Relaxed surfaces of KHf2N3 (I4/mmm)

Miller indices refer to the conventional cell with roughly a = 4.1 Å, c = 11.0 Å. A slab's termination, or an adsorbate's site, needn't be the most stable one. Unless it was free, the lattice is the bulk crystal's, which may come from another functional.

A (101) slab (16 Hf, 8 K and 24 N atoms), relaxed in r2SCAN:
48
Lattice="6.1856 0 0 2.7132 7.731 0 0 0 30.9044" pbc="T T F"
K 6.086 0.013 7.776
N 3.134 1.047 8.737
N 4.463 4.966 8.783
Hf 4.358 2.83 9.069
Hf 5.733 6.654 9.121
N 6.12 2.122 9.67
N 7.537 6.115 9.723
Hf 1.742 1.569 10.334
Hf 3.098 5.415 10.365
N 3.136 3.232 10.672
N 4.469 7.124 10.674
K 4.827 0.495 11.618
K 6.187 4.324 11.595
N 1.708 1.575 12.544
N 3.091 5.424 12.567
Hf 3.066 3.261 12.846
Hf 4.422 7.135 12.841
N 6.18 6.517 13.538
N 4.819 2.648 13.55
Hf 6.585 2.031 14.229
Hf 7.943 5.895 14.228
N 1.732 3.733 14.494
N 3.094 7.599 14.496
K 4.828 4.822 15.444
K 3.473 0.948 15.46
N 6.57 2.037 16.41
N 7.921 5.902 16.409
Hf 1.717 3.739 16.675
Hf 3.072 7.605 16.676
N 3.482 3.122 17.354
N 4.834 6.984 17.366
Hf 5.236 2.508 18.058
Hf 6.592 6.365 18.064
N 5.211 0.345 18.337
N 6.594 4.195 18.361
K 2.114 1.446 19.309
K 3.474 5.275 19.287
N 5.166 2.538 20.232
N 6.545 6.377 20.23
Hf 5.203 0.355 20.539
Hf 6.559 4.2 20.571
N 2.181 3.648 21.234
N 3.477 7.386 21.182
Hf 3.944 2.94 21.835
Hf 5.282 6.847 21.784
N 3.838 0.804 22.121
N 5.167 4.723 22.167
K 2.215 5.757 23.129

A (101) slab (8 Hf, 4 K and 12 N atoms), relaxed in r2SCAN with the first 9 atoms held:
24
Lattice="4.0967 0 0 -2.0483 5.8366 0 0 0 29.9453" pbc="T T F"
N 2.048 1.121 12.575
Hf 0 1.815 12.835
N 0 3.68 13.534
Hf 0 5.545 14.233
N 0 0.402 14.493
K 2.048 2.961 15.452
N 0 5.52 16.411
Hf 0 0.378 16.671
N 0 2.242 17.37
K 2.048 5.747 7.689
N 2.048 2.599 8.752
Hf 0 3.188 9.095
N 0 5.119 9.608
Hf 2.048 1.139 10.391
N 0 1.856 10.644
K 2.048 4.408 11.675
Hf 0 4.103 18.098
N 2.048 4.815 18.309
K 2.048 1.53 19.334
N 0 4.066 20.22
Hf 2.048 4.808 20.575
N 0 0.898 21.095
Hf 0 2.722 21.84
N 2.048 3.324 22.074

A (100) slab (12 Hf, 6 K and 18 N atoms), relaxed in r2SCAN:
36
Lattice="4.0967 0 0 0 10.9307 0 0 0 25.8016" pbc="T T F"
K 0 0 7.612
N 2.048 2.78 7.791
N 2.048 8.15 7.791
Hf 0 3.521 7.895
Hf 0 7.409 7.895
N 0 5.465 8.043
N 2.048 0 9.697
Hf 2.048 1.999 9.774
N 0 2.775 9.825
N 0 8.156 9.825
Hf 2.048 8.932 9.774
K 2.048 5.465 9.896
K 0 0 11.818
N 2.048 2.728 11.867
Hf 0 3.48 11.9
N 0 5.465 11.95
Hf 0 7.451 11.9
N 2.048 8.203 11.867
N 2.048 0 13.852
Hf 2.048 1.986 13.901
N 0 2.737 13.935
N 0 8.193 13.935
Hf 2.048 8.945 13.901
K 2.048 5.465 13.983
K 0 0 15.906
N 2.048 2.69 15.977
Hf 0 3.466 16.028
Hf 0 7.464 16.028
N 2.048 8.24 15.977
N 0 5.465 16.104
N 2.048 0 17.759
Hf 2.048 1.944 17.907
Hf 2.048 8.987 17.907
N 0 2.685 18.011
N 0 8.246 18.011
K 2.048 5.465 18.189

A (213) slab (28 Hf, 14 K and 42 N atoms), relaxed in r2SCAN:
84
Lattice="9.1604 0 0 -1.8321 12.2348 0 0 0 27.17" pbc="T T F"
K 5.376 0.728 7.91
Hf 7.953 3.146 7.912
Hf 6.985 9.217 7.943
N 6.216 4.002 8.285
N 5.279 10.195 8.317
N 8.056 1.295 8.608
N 7.246 7.435 8.709
N -0.253 4.337 9.127
N -1.168 10.459 9.087
K 0.907 7.774 9.302
K 1.734 1.74 9.384
Hf 4.557 3.892 9.585
Hf 7.226 5.618 9.576
Hf 3.667 9.961 9.639
Hf 6.329 11.73 9.566
N 1.889 11.002 9.909
N 2.771 4.848 9.97
N 4.479 2.015 10.268
N 3.566 8.181 10.47
N 5.489 5.244 10.8
N 4.572 11.411 10.786
Hf 0.921 4.624 10.94
Hf 0.015 10.739 10.894
Hf 4.509 0.263 11.238
K 7.308 2.475 11.176
K 6.414 8.573 11.2
Hf 3.601 6.367 11.257
N 8.211 5.795 11.473
N 7.309 11.905 11.463
N 0.024 8.986 11.839
N 0.923 2.85 11.863
N 1.8 6.078 12.386
N 0.89 12.209 12.363
Hf 6.421 5.486 12.718
Hf 5.499 11.611 12.706
Hf 0.932 1.085 12.787
K 3.596 3.308 12.849
Hf 0.021 7.218 12.774
K 2.671 9.423 12.864
N 5.483 0.435 13.19
N 4.57 6.515 13.21
N 6.419 3.696 13.588
N 5.49 9.829 13.582
N 8.257 0.854 13.98
N 7.339 7.01 13.96
K 0.077 4.101 14.306
K -0.847 10.217 14.321
Hf 3.648 0.205 14.383
Hf 2.727 6.306 14.396
Hf 6.41 1.913 14.464
Hf 5.488 8.039 14.452
N 1.858 1.316 14.807
N 0.948 7.447 14.784
N 2.724 4.539 15.331
N 1.825 10.675 15.307
N 4.599 1.619 15.707
N 3.697 7.73 15.697
Hf 0.072 1.027 15.932
Hf -0.853 7.158 15.913
K 5.495 4.951 15.97
K 4.601 11.049 15.994
Hf 1.827 8.9 16.23
Hf 2.733 2.786 16.276
N 7.336 2.113 16.384
N 6.419 8.281 16.37
N 8.343 5.343 16.7
N 7.43 11.51 16.902
N -0.023 8.677 17.2
N 0.859 2.523 17.261
Hf 8.242 3.564 17.531
Hf 5.579 1.795 17.604
Hf 4.682 7.907 17.594
Hf 7.351 9.633 17.585
K 1.014 11.785 17.786
K 1.841 5.751 17.869
N 3.001 9.187 18.043
N 3.916 3.065 18.083
N 4.662 6.089 18.461
N 3.853 12.23 18.562
N 6.63 3.329 18.853
N 5.693 9.523 18.885
Hf 4.923 4.307 19.227
K 8.364 0.562 19.26
Hf 3.955 10.378 19.258

A (112) slab (10 Hf, 5 K and 15 N atoms), relaxed in r2SCAN:
30
Lattice="5.7935 0 0 0 6.1856 0 0 0 27.6631" pbc="T T F"
Hf 0 2.922 7.974
N 0 4.77 8.684
K 2.897 4.805 8.651
N 1.384 1.84 8.822
N 4.41 1.84 8.822
Hf 0 0.374 9.671
Hf 2.897 1.747 10.307
N 1.446 0.354 11.257
N 4.348 0.354 11.257
K 0 3.468 11.316
N 2.897 3.484 11.269
Hf 2.897 5.237 12.196
Hf 0 0.349 12.898
N 0 2.116 13.832
K 2.897 2.116 13.832
N 1.446 5.209 13.832
N 4.348 5.209 13.832
Hf 0 3.883 14.765
Hf 2.897 5.181 15.467
K 0 0.764 16.347
N 2.897 0.748 16.394
N 1.446 3.878 16.406
N 4.348 3.878 16.406
Hf 2.897 2.484 17.356
Hf 0 3.858 17.992
N 1.384 2.392 18.841
N 4.41 2.392 18.841
N 0 5.648 18.979
K 2.897 5.612 19.012
Hf 0 1.31 19.689
